Relaxed point defects in K4SbBi3O12 (R-3)

Each is one defect in a periodic cell, named by the atoms that it adds and removes. Nearby atoms may have rearranged, and its site needn't be the most stable one. Unless it was free, the lattice is the bulk crystal's, which may come from another functional.

O in place of one Sb atom (Bi12K16O49Sb3, charge +1, atomic moments summing to 1.7 μB), loosely relaxed in r2SCAN:
80
Lattice="-5.621 -9.7359 0 -11.2421 0 0 0 -6.4906 -12.1842" pbc="T T T"
K -14.017 -14.605 -11.826
K -5.828 -9.762 -11.673
K -11.243 -9.651 -11.712
K -8.225 -14.65 -11.582
O -5.472 -14.86 -10.66
O -1.183 -7.473 -10.647
O -9.667 -6.894 -10.6
O -6.688 -12.037 -10.357
O -3.424 -9.811 -10.421
O -8.949 -9.73 -10.399
O -4.143 -6.91 -10.363
O -11.951 -14.366 -10.261
O -9.621 -12.808 -10.297
O -12.182 -11.645 -10.266
O -6.98 -7.71 -10.309
O -15.141 -12.842 -10.193
O -10.462 -5.992 -9.88
O -1.479 -7.031 -9.449
Bi -13.964 -11.463 -9.191
Bi -8.43 -11.401 -9.233
Bi -5.841 -6.348 -9.176
Sb -11.188 -12.94 -9.053
Bi -3.267 -8.296 -9.033
Bi -8.565 -8.157 -8.915
Bi -5.579 -12.981 -8.804
O -10.152 -11.65 -7.994
O -7.709 -9.835 -7.987
O -4.979 -4.801 -8
O -12.806 -12.66 -7.895
O -4.412 -11.473 -7.898
O -13.47 -9.721 -7.943
O -7.413 -6.669 -7.851
O -7.427 -12.597 -7.835
O -10.191 -7.93 -7.831
O -4.754 -7.71 -7.78
O -10.947 -4.766 -7.58
K -2.648 -4.985 -6.586
K -11.245 -9.845 -6.504
K -8.531 -4.762 -6.482
K -5.708 -9.757 -6.348
K -11.101 -6.577 -5.66
K -8.508 -11.393 -5.611
K -13.992 -11.339 -5.572
K -5.718 -6.394 -5.559
O -12.363 -8.526 -4.306
O -3.389 -6.49 -4.32
O -12.402 -4.569 -4.263
O -11.755 -11.414 -4.226
O -15.292 -9.579 -4.152
O -9.547 -9.394 -4.239
O -8.926 -6.424 -4.199
O -6.734 -4.472 -4.191
O -3.997 -3.575 -4.235
O -9.524 -3.52 -4.215
O -6.321 -11.203 -4.11
O -6.583 -8.417 -4.091
Bi -14.091 -8.162 -3.141
Bi -11.278 -3.2 -3.09
Sb -5.616 -3.243 -3.103
Bi -11.218 -9.77 -2.963
Bi -8.38 -8.101 -3.022
Bi -2.852 -4.877 -2.988
Sb -5.634 -9.735 -2.895
Bi -8.409 -4.811 -2.9
O -4.624 -4.502 -1.88
O -5.052 -1.759 -1.866
O -12.949 -9.408 -1.817
O -7.246 -9.411 -1.76
O -4.518 -8.475 -1.834
O -13.539 -6.551 -1.829
O -1.685 -3.576 -1.785
O -7.193 -3.453 -1.845
O -10.719 -1.57 -1.803
O -10.05 -8.485 -1.737
O -7.874 -6.488 -1.701
O -10.138 -4.44 -1.749
K -2.905 -1.638 -0.556
K -11.207 -6.478 -0.467
K -5.514 -6.474 -0.501
K -8.462 -1.632 -0.526

O in place of one Sb atom (Bi12K16O49Sb3, charge +3), loosely relaxed in r2SCAN:
80
Lattice="-5.621 -9.7359 0 -11.2421 0 0 0 -6.4906 -12.1842" pbc="T T T"
K -13.956 -14.586 -11.881
K -5.693 -9.592 -11.792
K -8.341 -14.695 -11.653
K -11.424 -9.595 -11.711
O -6.754 -11.69 -10.498
O -3.312 -9.844 -10.488
O -15.157 -12.683 -10.439
O -4.082 -6.985 -10.36
O -5.844 -14.694 -10.348
O -11.849 -14.439 -10.315
O -9.579 -12.793 -10.328
O -12.109 -11.7 -10.302
O -9.188 -9.595 -10.294
O -7.084 -7.658 -10.319
O -1.273 -7.495 -9.999
O -9.501 -6.176 -9.981
O -10.734 -5.816 -9.418
Bi -13.894 -11.495 -9.262
Bi -8.489 -11.334 -9.278
Bi -5.584 -12.796 -9.155
Bi -5.818 -6.409 -9.178
Sb -11.148 -13.009 -9.087
Bi -3.208 -8.362 -9.065
Bi -8.601 -8.094 -8.86
O -12.588 -7.146 -8.663
O -10.538 -4.951 -8.213
O -12.801 -12.744 -7.975
O -7.298 -12.684 -8.013
O -10.101 -11.762 -7.965
O -13.493 -9.804 -7.959
O -4.984 -4.862 -8.007
O -4.362 -11.632 -7.948
O -7.809 -9.834 -7.949
O -4.717 -7.772 -7.825
O -7.339 -6.782 -7.764
O -10.253 -7.863 -7.71
K -2.76 -4.933 -6.606
K -11.26 -9.927 -6.505
K -8.45 -4.797 -6.457
K -5.693 -9.794 -6.393
K -8.468 -11.439 -5.61
K -14.006 -11.339 -5.58
K -11.221 -6.535 -5.592
K -5.652 -6.427 -5.555
O -3.305 -6.514 -4.375
O -11.76 -11.459 -4.254
O -9.543 -9.419 -4.272
O -12.345 -8.578 -4.337
O -12.414 -4.486 -4.319
O -4.017 -3.636 -4.295
O -15.304 -9.557 -4.183
O -8.999 -6.407 -4.207
O -6.757 -4.516 -4.21
O -9.557 -3.529 -4.245
O -6.316 -11.171 -4.119
O -6.602 -8.398 -4.124
Bi -14.056 -8.184 -3.171
Bi -8.413 -8.089 -3.07
Sb -5.616 -3.287 -3.148
Bi -11.288 -3.162 -3.095
Bi -11.207 -9.811 -2.991
Bi -2.831 -4.894 -3.031
Sb -5.637 -9.692 -2.921
Bi -8.441 -4.799 -2.909
O -12.948 -9.469 -1.853
O -4.496 -8.452 -1.866
O -13.469 -6.561 -1.892
O -4.623 -4.553 -1.941
O -7.186 -3.448 -1.878
O -4.976 -1.806 -1.94
O -7.235 -9.346 -1.787
O -10.051 -8.532 -1.763
O -1.709 -3.565 -1.825
O -10.766 -1.519 -1.8
O -7.964 -6.484 -1.715
O -10.141 -4.359 -1.736
K -5.596 -6.492 -0.575
K -2.842 -1.566 -0.585
K -11.153 -6.463 -0.519
K -8.526 -1.67 -0.503

O in place of one Sb atom (Bi12K16O49Sb3, charge -1), loosely relaxed in r2SCAN:
80
Lattice="-5.621 -9.7359 0 -11.2421 0 0 0 -6.4906 -12.1842" pbc="T T T"
K -14.179 -14.747 -11.632
K -8.248 -14.622 -11.647
K -11.301 -9.548 -11.633
K -5.625 -9.736 -11.475
O -5.754 -14.879 -10.617
O -1.109 -7.286 -10.592
O -10.008 -7.055 -10.6
O -15.108 -12.561 -10.426
O -6.697 -12.074 -10.438
O -8.954 -9.828 -10.405
O -3.064 -9.488 -10.437
O -7.112 -7.635 -10.44
O -4.035 -6.779 -10.415
O -11.968 -14.41 -10.265
O -9.632 -12.883 -10.256
O -12.12 -11.624 -10.257
O -11.241 -6.485 -10.055
Bi -8.388 -11.5 -9.224
Bi -13.945 -11.245 -9.235
Bi -5.771 -6.449 -9.239
Bi -5.455 -13.075 -8.986
Sb -11.241 -12.977 -9.037
Bi -8.588 -8.199 -8.969
Bi -2.818 -7.92 -8.975
O -4.436 -11.476 -8.028
O -7.711 -9.888 -8.018
O -4.729 -7.861 -8.048
O -7.263 -12.704 -7.89
O -12.854 -12.577 -7.937
O -10.088 -11.783 -7.929
O -13.475 -9.679 -7.89
O -7.367 -6.809 -7.891
O -10.374 -4.806 -7.886
O -5.161 -4.84 -7.94
O -10.178 -8.063 -7.825
O -1.931 -6.619 -7.803
K -11.277 -9.903 -6.499
K -5.613 -9.74 -6.524
K -8.266 -4.798 -6.499
K -2.958 -4.732 -6.49
K -11.245 -6.479 -5.99
K -14.053 -11.322 -5.669
K -8.404 -11.348 -5.667
K -5.638 -6.509 -5.677
O -8.972 -6.441 -4.262
O -6.216 -11.229 -4.214
O -15.265 -9.498 -4.21
O -9.584 -9.49 -4.238
O -12.344 -8.454 -4.249
O -6.622 -8.464 -4.216
O -3.445 -6.411 -4.232
O -12.401 -4.545 -4.249
O -9.46 -3.53 -4.238
O -11.871 -11.424 -4.143
O -6.629 -4.549 -4.147
O -3.964 -3.449 -4.138
Bi -14.095 -8.107 -3.11
Bi -8.41 -8.133 -3.115
Bi -11.225 -3.201 -3.11
Sb -5.623 -9.729 -2.996
Sb -5.618 -3.228 -3.038
Bi -11.261 -9.756 -2.93
Bi -8.382 -4.856 -2.94
Bi -2.831 -4.819 -2.93
O -7.259 -9.456 -1.893
O -4.573 -8.45 -1.888
O -10.666 -1.542 -1.884
O -13.002 -9.391 -1.781
O -10.058 -8.447 -1.775
O -13.56 -6.518 -1.768
O -7.833 -6.545 -1.791
O -10.112 -4.464 -1.777
O -4.583 -4.437 -1.803
O -7.19 -3.519 -1.813
O -1.637 -3.507 -1.778
O -5.09 -1.725 -1.804
K -5.51 -6.464 -0.516
K -8.472 -1.709 -0.511
K -2.872 -1.534 -0.51
K -11.249 -6.473 -0.403

O in place of one Sb atom (Bi12K16O49Sb3, charge -3), loosely relaxed in r2SCAN:
80
Lattice="-5.621 -9.7359 0 -11.2421 0 0 0 -6.4906 -12.1842" pbc="T T T"
K -14.09 -14.622 -11.722
K -11.303 -9.467 -11.599
K -8.057 -14.752 -11.482
K -5.761 -9.766 -11.494
O -1.501 -7.58 -10.672
O -5.522 -14.789 -10.536
O -9.664 -6.856 -10.491
O -4.136 -6.713 -10.473
O -15.074 -12.619 -10.363
O -6.702 -12.097 -10.442
O -8.939 -9.823 -10.426
O -3.409 -9.608 -10.394
O -7.037 -7.669 -10.414
O -9.635 -12.909 -10.255
O -12.129 -11.588 -10.263
O -12.018 -14.368 -10.226
O -10.904 -6.341 -9.983
Bi -8.374 -11.503 -9.258
Bi -13.991 -11.209 -9.24
Bi -5.756 -6.418 -9.23
Bi -2.772 -7.882 -9.107
Sb -11.261 -12.935 -9.038
Bi -8.545 -8.183 -8.973
Bi -5.432 -13.111 -8.932
O -7.648 -9.896 -8.066
O -10.081 -11.737 -7.957
O -4.446 -11.496 -7.978
O -4.669 -7.782 -8.042
O -7.288 -12.702 -7.897
O -12.85 -12.517 -7.917
O -13.462 -9.641 -7.947
O -7.339 -6.802 -7.865
O -5.187 -4.782 -7.916
O -10.1 -8.133 -7.769
O -1.953 -6.603 -7.82
O -10.431 -4.703 -7.612
K -5.577 -9.68 -6.577
K -11.324 -9.925 -6.536
K -8.215 -4.782 -6.497
K -2.947 -4.749 -6.518
K -11.275 -6.541 -6.035
K -14.096 -11.324 -5.706
K -8.392 -11.338 -5.72
K -5.624 -6.518 -5.702
O -12.37 -8.479 -4.286
O -12.406 -4.547 -4.262
O -11.902 -11.459 -4.181
O -6.22 -11.229 -4.229
O -15.286 -9.498 -4.229
O -9.592 -9.517 -4.248
O -6.632 -8.467 -4.214
O -8.989 -6.467 -4.246
O -3.457 -6.404 -4.243
O -9.444 -3.537 -4.228
O -3.978 -3.436 -4.153
O -6.631 -4.594 -4.145
Bi -8.425 -8.164 -3.097
Bi -14.111 -8.106 -3.133
Sb -5.641 -3.25 -3.061
Bi -11.221 -3.205 -3.122
Bi -11.29 -9.778 -2.966
Sb -5.633 -9.736 -3.005
Bi -8.395 -4.885 -2.929
Bi -2.834 -4.81 -2.943
O -7.271 -9.509 -1.895
O -4.598 -8.436 -1.906
O -10.63 -1.538 -1.91
O -13.028 -9.402 -1.814
O -10.094 -8.473 -1.793
O -7.85 -6.576 -1.763
O -13.536 -6.518 -1.796
O -10.131 -4.48 -1.779
O -4.604 -4.455 -1.824
O -7.211 -3.526 -1.825
O -1.637 -3.498 -1.793
O -5.155 -1.746 -1.828
K -5.509 -6.464 -0.476
K -8.464 -1.68 -0.475
K -2.991 -1.615 -0.498
K -11.181 -6.488 -0.367

O in place of one Sb atom (Bi12K16O49Sb3, charge +2, atomic moments summing to 0.8 μB), loosely relaxed in r2SCAN:
80
Lattice="-5.621 -9.7359 0 -11.2421 0 0 0 -6.4906 -12.1842" pbc="T T T"
K -13.976 -14.587 -11.885
K -11.316 -9.726 -11.786
K -5.707 -9.554 -11.775
K -8.369 -14.736 -11.635
O -6.712 -11.685 -10.469
O -12.262 -7.515 -10.543
O -15.095 -12.687 -10.369
O -3.337 -9.848 -10.442
O -4.258 -7.04 -10.422
O -5.854 -14.62 -10.321
O -11.892 -14.38 -10.302
O -9.557 -12.789 -10.314
O -9.183 -9.619 -10.265
O -7.204 -7.618 -10.32
O -12.074 -11.652 -10.236
O -9.546 -6.136 -9.928
O -1.491 -7.14 -9.388
O -10.744 -5.799 -9.407
Bi -8.453 -11.331 -9.256
Bi -13.863 -11.471 -9.195
Bi -5.891 -6.386 -9.208
Sb -11.115 -12.998 -9.063
Bi -5.554 -12.791 -9.11
Bi -3.3 -8.35 -9.043
Bi -8.633 -8.11 -8.796
O -10.6 -4.95 -8.158
O -7.298 -12.692 -7.999
O -7.728 -9.83 -7.959
O -4.936 -4.881 -8.049
O -12.752 -12.732 -7.927
O -10.061 -11.762 -7.935
O -4.337 -11.643 -7.883
O -13.525 -9.777 -7.895
O -4.836 -7.794 -7.838
O -7.371 -6.715 -7.773
O -10.228 -7.861 -7.673
K -11.251 -9.903 -6.513
K -2.78 -4.87 -6.547
K -8.462 -4.761 -6.447
K -5.677 -9.827 -6.348
K -8.496 -11.392 -5.581
K -5.681 -6.437 -5.554
K -13.969 -11.323 -5.527
K -11.156 -6.601 -5.547
O -3.34 -6.524 -4.354
O -11.725 -11.443 -4.253
O -9.553 -9.39 -4.258
O -12.372 -8.591 -4.324
O -12.405 -4.526 -4.317
O -3.997 -3.622 -4.287
O -9.538 -3.526 -4.25
O -15.313 -9.583 -4.156
O -8.956 -6.406 -4.206
O -6.734 -4.498 -4.213
O -6.33 -11.191 -4.114
O -6.601 -8.42 -4.109
Bi -14.08 -8.197 -3.149
Sb -5.597 -3.27 -3.137
Bi -11.279 -3.184 -3.111
Bi -11.211 -9.806 -2.973
Bi -8.399 -8.091 -3.048
Bi -2.842 -4.906 -3.024
Sb -5.65 -9.717 -2.897
Bi -8.406 -4.796 -2.916
O -13.483 -6.575 -1.875
O -4.618 -4.544 -1.924
O -7.177 -3.428 -1.877
O -4.971 -1.792 -1.915
O -12.961 -9.481 -1.835
O -7.246 -9.363 -1.756
O -10.066 -8.499 -1.754
O -4.512 -8.472 -1.836
O -10.122 -4.389 -1.757
O -1.687 -3.608 -1.822
O -10.774 -1.556 -1.793
O -7.929 -6.478 -1.71
K -5.586 -6.48 -0.551
K -2.814 -1.635 -0.594
K -11.165 -6.455 -0.516
K -8.541 -1.675 -0.507

O in place of one Sb atom (Bi12K16O49Sb3, charge -2, atomic moments summing to 0.9 μB), loosely relaxed in r2SCAN:
80
Lattice="-5.621 -9.7359 0 -11.2421 0 0 0 -6.4906 -12.1842" pbc="T T T"
K -14.108 -14.652 -11.693
K -11.279 -9.524 -11.626
K -8.087 -14.729 -11.498
K -5.735 -9.747 -11.471
O -1.426 -7.575 -10.67
O -5.566 -14.81 -10.527
O -9.774 -6.896 -10.506
O -4.116 -6.74 -10.466
O -15.089 -12.614 -10.365
O -6.691 -12.094 -10.43
O -8.93 -9.828 -10.429
O -3.33 -9.574 -10.413
O -7.071 -7.647 -10.421
O -9.635 -12.904 -10.258
O -12.137 -11.607 -10.271
O -12.001 -14.386 -10.235
O -10.981 -6.354 -9.964
Bi -8.383 -11.506 -9.25
Bi -13.982 -11.214 -9.243
Bi -5.756 -6.428 -9.228
Bi -2.775 -7.884 -9.08
Sb -11.261 -12.947 -9.039
Bi -8.559 -8.192 -8.974
Bi -5.441 -13.082 -8.931
O -7.664 -9.899 -8.058
O -10.089 -11.747 -7.955
O -4.45 -11.461 -7.996
O -4.672 -7.788 -8.035
O -7.292 -12.705 -7.892
O -12.856 -12.524 -7.923
O -13.452 -9.641 -7.948
O -7.342 -6.819 -7.867
O -1.928 -6.577 -7.86
O -5.19 -4.795 -7.917
O -10.121 -8.122 -7.787
O -10.425 -4.69 -7.645
K -5.595 -9.673 -6.561
K -11.313 -9.926 -6.53
K -8.214 -4.789 -6.503
K -2.953 -4.755 -6.519
K -11.272 -6.525 -6.043
K -14.094 -11.32 -5.709
K -8.395 -11.342 -5.713
K -5.627 -6.513 -5.695
O -12.364 -8.472 -4.277
O -12.402 -4.551 -4.26
O -11.893 -11.449 -4.171
O -6.217 -11.23 -4.225
O -15.278 -9.491 -4.223
O -9.585 -9.513 -4.241
O -6.635 -8.464 -4.208
O -8.991 -6.463 -4.244
O -3.451 -6.41 -4.241
O -9.445 -3.533 -4.229
O -6.635 -4.584 -4.143
O -3.974 -3.446 -4.15
Bi -8.423 -8.155 -3.095
Bi -14.105 -8.107 -3.125
Bi -11.221 -3.205 -3.124
Sb -5.636 -3.246 -3.053
Bi -11.282 -9.774 -2.962
Sb -5.629 -9.733 -3.001
Bi -8.393 -4.878 -2.933
Bi -2.831 -4.815 -2.945
O -7.268 -9.491 -1.891
O -4.586 -8.439 -1.9
O -10.639 -1.545 -1.908
O -13.019 -9.402 -1.81
O -10.089 -8.469 -1.792
O -7.846 -6.566 -1.77
O -13.535 -6.517 -1.793
O -10.131 -4.482 -1.786
O -4.592 -4.455 -1.823
O -7.208 -3.53 -1.82
O -1.64 -3.497 -1.8
O -5.141 -1.738 -1.824
K -5.509 -6.462 -0.477
K -8.466 -1.683 -0.484
K -2.963 -1.598 -0.509
K -11.19 -6.496 -0.372

K in place of one O atom (Bi12K17O47Sb4, charge +1), loosely relaxed in r2SCAN:
80
Lattice="-5.621 -9.7359 0 -11.2421 0 0 0 -6.4906 -12.1842" pbc="T T T"
K -14.167 -14.674 -11.75
K -8.221 -14.498 -11.726
K -5.662 -9.827 -11.747
K -11.178 -9.494 -11.723
O -15.081 -12.385 -10.653
O -6.873 -11.92 -10.541
O -3.291 -9.445 -10.529
O -12.026 -11.557 -10.393
O -8.963 -9.784 -10.415
O -6.759 -7.804 -10.38
O -5.981 -14.688 -10.301
O -12.016 -14.412 -10.277
O -9.69 -12.929 -10.256
O -12.3 -7.689 -10.257
O -9.553 -6.861 -10.28
O -3.907 -6.609 -10.339
Bi -13.861 -11.177 -9.575
Bi -8.48 -11.497 -9.265
Bi -5.535 -12.976 -9.174
Bi -5.703 -6.392 -9.232
Sb -11.295 -12.951 -9.09
Bi -8.437 -8.213 -9.07
Bi -2.805 -7.924 -9.074
Sb -11.146 -6.509 -9.117
O -13.041 -12.531 -8.142
O -10.244 -11.672 -8.01
O -7.799 -9.895 -7.974
O -13.852 -9.798 -7.958
O -10.233 -7.913 -7.991
O -7.433 -12.732 -7.938
O -4.487 -7.542 -7.875
O -7.272 -6.916 -7.874
O -1.529 -6.738 -7.889
O -10.561 -5.101 -7.876
O -5.314 -4.748 -7.89
K -11.413 -9.768 -6.681
K -8.199 -4.855 -6.651
K -5.573 -9.532 -6.615
K -3.033 -4.973 -6.618
K -0.068 -3.332 -6.098
K -8.621 -11.271 -5.675
K -13.838 -11.327 -5.55
K -11.126 -6.696 -5.587
K -5.676 -6.44 -5.574
O -9.615 -9.254 -4.384
O -12.421 -8.596 -4.358
O -11.611 -11.387 -4.31
O -15.29 -9.586 -4.254
O -6.611 -8.508 -4.297
O -3.383 -6.478 -4.293
O -8.833 -6.343 -4.342
O -6.632 -4.411 -4.279
O -6.269 -11.312 -4.177
O -9.514 -3.486 -4.225
O -3.86 -3.547 -4.222
O -12.296 -4.648 -4.141
Bi -14.1 -8.183 -3.159
Bi -8.363 -8.058 -3.177
Sb -5.519 -3.2 -3.152
Sb -5.644 -9.75 -3.041
Bi -11.19 -9.737 -3.007
Bi -8.309 -4.769 -2.992
Bi -2.814 -4.9 -2.944
Bi -11.231 -3.224 -2.947
O -7.142 -3.359 -1.952
O -12.939 -9.43 -1.852
O -7.259 -9.403 -1.939
O -4.572 -8.477 -1.945
O -10.027 -8.387 -1.861
O -7.764 -6.474 -1.87
O -4.622 -4.507 -1.917
O -4.933 -1.711 -1.931
O -13.541 -6.596 -1.812
O -10.687 -1.509 -1.839
O -10.003 -4.443 -1.732
O -1.665 -3.589 -1.705
K -11.225 -6.479 -0.463
K -5.527 -6.517 -0.537
K -8.408 -1.627 -0.459
K -2.793 -1.468 -0.491

K in place of one O atom (Bi12K17O47Sb4, charge +3), relaxed in r2SCAN:
80
Lattice="-5.621 -9.7359 0 -11.2421 0 0 0 -6.4906 -12.1842" pbc="T T T"
K -5.705 -9.731 -11.873
K -14.018 -14.658 -11.773
K -8.336 -14.6 -11.789
K -11.336 -9.625 -11.737
O -3.311 -9.942 -10.613
O -4.062 -6.919 -10.555
O -6.096 -14.605 -10.364
O -6.694 -11.69 -10.351
O -9.528 -6.822 -10.386
O -11.883 -14.463 -10.31
O -15.138 -12.861 -10.293
O -9.589 -12.843 -10.292
O -12.125 -11.71 -10.271
O -9.084 -9.733 -10.347
O -6.815 -7.887 -10.329
O -12.488 -7.521 -9.979
Bi -3.075 -8.325 -9.4
Bi -5.738 -6.451 -9.258
Sb -11.056 -6.376 -9.319
Bi -13.931 -11.522 -9.239
Bi -8.468 -11.415 -9.221
Sb -11.17 -13.036 -9.076
Bi -5.619 -12.958 -9.044
Bi -8.487 -8.172 -9.039
O -13.478 -9.72 -8.075
O -4.518 -7.772 -7.997
O -10.354 -7.699 -8.028
O -5.001 -4.913 -8.018
O -12.793 -12.733 -7.943
O -7.296 -12.594 -7.866
O -10.1 -11.837 -7.923
O -4.351 -11.697 -7.904
O -7.366 -6.782 -7.917
O -10.911 -5.04 -7.889
O -8.016 -9.809 -7.849
K -11.08 -9.857 -6.585
K -5.718 -9.824 -6.551
K -8.497 -4.799 -6.602
K -2.96 -4.587 -6.428
K -13.983 -8.057 -6.118
K -5.831 -6.368 -5.552
K -14.004 -11.516 -5.521
K -8.386 -11.291 -5.516
K -10.993 -6.372 -5.402
O -8.666 -6.421 -4.358
O -9.614 -3.719 -4.353
O -11.754 -11.259 -4.263
O -9.546 -9.296 -4.331
O -12.49 -4.538 -4.265
O -6.733 -4.31 -4.314
O -6.12 -11.245 -4.25
O -15.141 -9.492 -4.178
O -6.501 -8.506 -4.242
O -12.321 -8.324 -4.193
O -3.454 -6.453 -4.212
O -3.976 -3.445 -4.219
Sb -5.636 -3.126 -3.168
Bi -8.271 -8.09 -3.14
Bi -11.256 -3.236 -3.121
Sb -5.544 -9.767 -3.004
Bi -11.163 -9.667 -2.972
Bi -14.061 -8.089 -2.961
Bi -8.356 -4.8 -2.984
Bi -2.905 -4.797 -2.94
O -7.239 -3.341 -1.957
O -7.183 -9.441 -1.909
O -4.717 -4.451 -1.935
O -5.016 -1.684 -1.917
O -10.658 -1.592 -1.884
O -4.525 -8.531 -1.806
O -9.947 -8.394 -1.819
O -7.764 -6.469 -1.822
O -10.102 -4.482 -1.816
O -1.668 -3.525 -1.793
O -12.856 -9.332 -1.738
O -13.623 -6.445 -1.701
K -2.826 -1.529 -0.65
K -11.219 -6.471 -0.496
K -5.502 -6.489 -0.49
K -8.465 -1.597 -0.504

K in place of one O atom (Bi12K17O47Sb4, charge -1), loosely relaxed in r2SCAN:
80
Lattice="-5.621 -9.7359 0 -11.2421 0 0 0 -6.4906 -12.1842" pbc="T T T"
K -14.139 -14.637 -11.767
K -8.297 -14.471 -11.687
K -5.531 -9.875 -11.726
K -11.355 -9.664 -11.635
O -3.996 -12.457 -10.805
O -6.986 -11.891 -10.592
O -3.195 -9.453 -10.466
O -9.079 -9.752 -10.357
O -6.733 -7.86 -10.361
O -6.041 -14.698 -10.342
O -12.226 -11.675 -10.271
O -9.497 -6.792 -10.253
O -3.856 -6.637 -10.332
O -12.026 -14.469 -10.224
O -9.77 -12.892 -10.236
O -12.213 -7.688 -10.246
Bi -5.553 -12.945 -9.295
Bi -14.076 -11.29 -9.347
Bi -8.536 -11.484 -9.241
Bi -5.644 -6.429 -9.222
Bi -8.426 -8.186 -9.055
Sb -11.127 -6.462 -9.127
Sb -11.356 -12.971 -9.009
Bi -2.725 -7.964 -9.043
O -10.246 -11.683 -7.964
O -7.828 -9.878 -7.955
O -10.202 -7.834 -7.955
O -7.464 -12.687 -7.921
O -12.936 -12.631 -7.889
O -4.459 -7.57 -7.875
O -1.504 -6.638 -7.92
O -10.513 -5.035 -7.926
O -5.207 -4.795 -7.896
O -13.677 -9.634 -7.812
O -7.222 -6.943 -7.849
K -11.319 -9.752 -6.663
K -5.607 -9.489 -6.604
K -8.231 -4.95 -6.596
K -2.976 -4.941 -6.623
K -5.623 -12.984 -6.16
K -8.647 -11.325 -5.666
K -13.791 -11.292 -5.583
K -11.228 -6.675 -5.594
K -5.603 -6.401 -5.598
O -12.396 -8.665 -4.355
O -11.604 -11.446 -4.29
O -15.32 -9.61 -4.256
O -9.603 -9.299 -4.349
O -6.606 -8.426 -4.261
O -3.321 -6.522 -4.332
O -8.95 -6.327 -4.294
O -6.319 -11.255 -4.178
O -12.316 -4.582 -4.196
O -6.667 -4.466 -4.246
O -3.905 -3.617 -4.25
O -9.525 -3.424 -4.202
Bi -14.08 -8.232 -3.174
Bi -8.404 -8.042 -3.156
Sb -5.53 -3.261 -3.139
Bi -11.186 -9.802 -2.973
Sb -5.666 -9.715 -3.031
Bi -2.812 -4.938 -2.968
Bi -8.364 -4.744 -2.96
Bi -11.269 -3.178 -2.952
O -4.56 -8.464 -1.951
O -12.966 -9.513 -1.851
O -7.265 -9.361 -1.911
O -13.458 -6.635 -1.865
O -4.641 -4.6 -1.944
O -7.135 -3.367 -1.919
O -4.877 -1.791 -1.925
O -10.061 -8.42 -1.825
O -7.882 -6.457 -1.822
O -10.752 -1.474 -1.811
O -10.06 -4.396 -1.704
O -1.715 -3.589 -1.731
K -5.626 -6.575 -0.575
K -11.238 -6.47 -0.399
K -8.486 -1.69 -0.411
K -2.758 -1.452 -0.436

K in place of one O atom (Bi12K17O47Sb4, charge +2, atomic moments summing to 0.8 μB), loosely relaxed in r2SCAN:
80
Lattice="-5.621 -9.7359 0 -11.2421 0 0 0 -6.4906 -12.1842" pbc="T T T"
K -14.131 -14.671 -11.756
K -8.354 -14.521 -11.832
K -5.649 -9.773 -11.781
K -11.177 -9.579 -11.774
O -6.904 -11.895 -10.59
O -3.329 -9.509 -10.465
O -6.125 -14.841 -10.412
O -15.16 -12.469 -10.394
O -12.057 -11.602 -10.38
O -8.987 -9.739 -10.408
O -6.755 -7.791 -10.379
O -11.98 -14.419 -10.271
O -9.67 -12.901 -10.254
O -9.558 -6.86 -10.297
O -3.889 -6.66 -10.343
O -12.273 -7.87 -10.197
Bi -13.838 -11.181 -9.47
Bi -5.707 -13.135 -9.317
Bi -8.511 -11.438 -9.274
Sb -11.162 -6.58 -9.165
Bi -5.676 -6.398 -9.226
Sb -11.274 -12.967 -9.076
Bi -8.414 -8.175 -9.067
Bi -2.805 -7.944 -9.044
O -12.991 -12.531 -8.075
O -7.377 -12.708 -7.975
O -10.219 -11.678 -7.996
O -7.804 -9.885 -7.976
O -10.553 -5.023 -8.024
O -13.812 -9.777 -7.889
O -10.19 -7.832 -7.946
O -4.475 -7.545 -7.856
O -7.247 -6.904 -7.866
O -1.52 -6.684 -7.929
O -5.267 -4.758 -7.89
K -11.344 -9.752 -6.643
K -5.598 -9.496 -6.568
K -3.008 -4.951 -6.58
K -8.201 -4.864 -6.625
K -16.845 -13.003 -6.138
K -8.603 -11.269 -5.623
K -11.167 -6.675 -5.554
K -13.806 -11.287 -5.498
K -5.65 -6.419 -5.549
O -9.625 -9.239 -4.391
O -12.427 -8.61 -4.354
O -11.577 -11.382 -4.307
O -6.609 -8.481 -4.287
O -3.35 -6.483 -4.302
O -8.85 -6.324 -4.349
O -6.632 -4.401 -4.279
O -6.261 -11.292 -4.196
O -15.301 -9.572 -4.245
O -12.306 -4.597 -4.196
O -3.867 -3.559 -4.233
O -9.504 -3.469 -4.24
Bi -8.374 -8.043 -3.193
Bi -14.099 -8.188 -3.15
Sb -5.513 -3.197 -3.148
Bi -11.189 -9.734 -2.997
Sb -5.655 -9.739 -3.032
Bi -2.807 -4.899 -2.961
Bi -8.311 -4.754 -2.998
Bi -11.226 -3.209 -2.975
O -7.284 -9.402 -1.95
O -4.57 -8.483 -1.928
O -10.039 -8.366 -1.872
O -7.778 -6.464 -1.879
O -4.604 -4.497 -1.915
O -7.137 -3.355 -1.949
O -4.92 -1.708 -1.922
O -12.935 -9.423 -1.837
O -13.56 -6.587 -1.804
O -10.009 -4.434 -1.752
O -10.718 -1.508 -1.835
O -1.65 -3.609 -1.724
K -5.536 -6.51 -0.599
K -11.242 -6.461 -0.496
K -8.436 -1.625 -0.486
K -2.756 -1.514 -0.485
